Relaxed crystal structures

LuAl4C3N (P3m1), relaxed in r2SCAN:
{"group": "P3m1", "cell": {"a": 3.342, "c": 10.89}, "sites": [["Lu", "1a", 0, 0, 0], ["C", "1b", "1/3", "2/3", 0.14], ["Al", "1c", "2/3", "1/3", 0.2073], ["N", "1c", "2/3", "1/3", 0.3834], ["Al", "1b", "1/3", "2/3", 0.4211], ["Al", "1c", "2/3", "1/3", 0.6114], ["C", "1b", "1/3", "2/3", 0.6059], ["Al", "1b", "1/3", "2/3", 0.7916], ["C", "1c", "2/3", "1/3", 0.8554]]}

Lu2Al3C3N (P63/mmc), relaxed in r2SCAN:
{"group": "P6_3/mmc", "cell": {"a": 3.378, "c": 22.517}, "sites": [["Lu", "4f", "1/3", "2/3", 0.5605], ["Al", "2c", "1/3", "2/3", 0.25], ["Al", "4e", 0, 0, 0.1608], ["C", "2b", 0, 0, 0.25], ["C", "4f", "1/3", "2/3", 0.1291], ["N", "2a", 0, 0, 0]]}

HfAl4C4 (R3m), relaxed in r2SCAN:
{"group": "R3m", "cell": {"a": 3.307, "c": 33.301}, "sites": [["Hf", "3a", 0, 0, 0], ["C", "3a", 0, 0, 0.7092], ["Al", "3a", 0, 0, 0.404], ["C", "3a", 0, 0, 0.4621], ["Al", "3a", 0, 0, 0.1399], ["Al", "3a", 0, 0, 0.5285], ["C", "3a", 0, 0, 0.2043], ["Al", "3a", 0, 0, 0.2626], ["C", "3a", 0, 0, 0.6227]]}

LiLuAl4C4 (P-3m1), relaxed in r2SCAN:
{"group": "P-3m1", "cell": {"a": 3.389, "c": 11.921}, "sites": [["Lu", "1a", 0, 0, 0], ["Li", "1b", 0, 0, 0.5], ["C", "2d", "1/3", "2/3", 0.1297], ["Al", "2d", "2/3", "1/3", 0.1894], ["Al", "2d", "1/3", "2/3", 0.3468], ["C", "2d", "2/3", "1/3", 0.361]]}
